Relaxed surfaces of Zn2TiPbO6 (R3)

Miller indices refer to the conventional cell with roughly a = 5.3 Å, c = 14.0 Å. A slab's termination, or an adsorbate's site, needn't be the most stable one. Unless it was free, the lattice is the bulk crystal's, which may come from another functional.

A (10-14) slab (24 O, 4 Pb, 4 Ti and 8 Zn atoms), relaxed in r2SCAN+rVV10 with the first 17 atoms held:
40
Lattice="5.2639 0 0 0 7.6478 0 0 0 25.7228" pbc="T T F"
O 3.296 6.777 10.998
O 1.916 3.095 11.069
Ti 2.632 4.81 11.347
Zn 2.632 0.981 11.353
Zn 0 2.627 11.702
Pb 0 6.477 11.667
O 4.316 4.428 12.086
O 0.838 0.683 12.185
O 1.664 5.414 12.839
O 3.761 1.598 12.883
O 0.664 2.752 13.765
O 4.548 6.718 13.835
Ti 0 0.785 14.114
Zn 0 4.604 14.12
Pb 2.632 2.453 14.433
Zn 2.632 6.25 14.468
O 1.684 0.403 14.853
O 3.813 1.899 7.399
O 0.589 3.283 8.237
O 4.558 7.002 8.371
Ti 5.01 1.147 8.569
Zn 5.177 5.045 8.706
Pb 2.525 2.822 8.76
O 1.615 0.802 9.03
Zn 2.708 6.78 9.06
O 3.346 4.714 9.319
O 4.224 1.713 10.142
O 1.156 5.687 10.104
O 3.474 4.327 14.931
O 4.274 1.346 15.61
O 1.179 5.274 15.647
O 1.985 2.606 16.598
O 3.415 6.407 16.739
Zn 2.497 0.517 16.773
Ti 2.699 4.389 16.933
Zn 0.082 2.234 17.094
Pb 0.139 6.049 17.346
O 4.358 3.873 17.541
O 0.773 0.406 17.716
O 1.666 4.951 18.304

A (10-14) slab (36 O, 6 Pb, 6 Ti and 12 Zn atoms), relaxed in r2SCAN+rVV10 with the first 22 atoms held:
60
Lattice="5.2639 0 0 0 7.6478 0 0 0 31.2562" pbc="T T F"
O 1.664 5.414 12.839
O 3.761 1.598 12.883
O 0.664 2.752 13.765
O 4.548 6.718 13.835
Ti 0 0.785 14.114
Zn 0 4.604 14.12
Pb 2.632 2.453 14.433
Zn 2.632 6.25 14.468
O 1.684 0.403 14.853
O 3.47 4.306 14.952
O 4.296 1.389 15.606
O 1.129 5.221 15.65
O 3.296 6.375 16.532
O 1.916 2.694 16.602
Zn 2.632 0.58 16.886
Ti 2.632 4.408 16.881
Zn 0 2.225 17.235
Pb 0 6.076 17.2
O 4.316 4.026 17.62
O 0.838 0.282 17.718
O 3.761 1.196 18.417
O 1.664 5.012 18.373
O 3.812 1.887 7.352
O 0.564 3.303 8.22
O 4.521 6.998 8.397
Ti 4.986 1.132 8.556
Pb 2.505 2.818 8.68
Zn 5.147 5.047 8.724
O 1.588 0.808 8.971
Zn 2.682 6.795 9.12
O 3.307 4.702 9.305
O 4.189 1.719 10.114
O 1.136 5.696 10.108
O 1.868 3.075 11.041
O 3.262 6.791 11.072
Ti 2.585 4.757 11.305
Zn 2.629 1.049 11.366
Zn 5.242 2.611 11.67
Pb 5.247 6.488 11.686
O 4.299 4.418 11.998
O 0.841 0.695 12.164
O 0.68 2.364 19.333
O 4.558 6.326 19.372
Ti 0.03 0.377 19.648
Zn 0.088 4.252 19.75
Pb 2.679 2.122 19.953
Zn 2.663 5.812 19.977
O 1.732 7.63 20.331
O 3.538 3.966 20.489
O 4.295 0.951 21.147
O 1.251 4.909 21.229
O 2.027 2.241 22.101
Zn 2.576 0.121 22.24
O 3.494 6.003 22.337
Ti 2.768 4.001 22.503
Zn 0.141 1.831 22.618
Pb 0.213 5.67 22.941
O 4.412 3.455 23.095
O 0.873 0.027 23.228
O 1.72 4.544 23.881
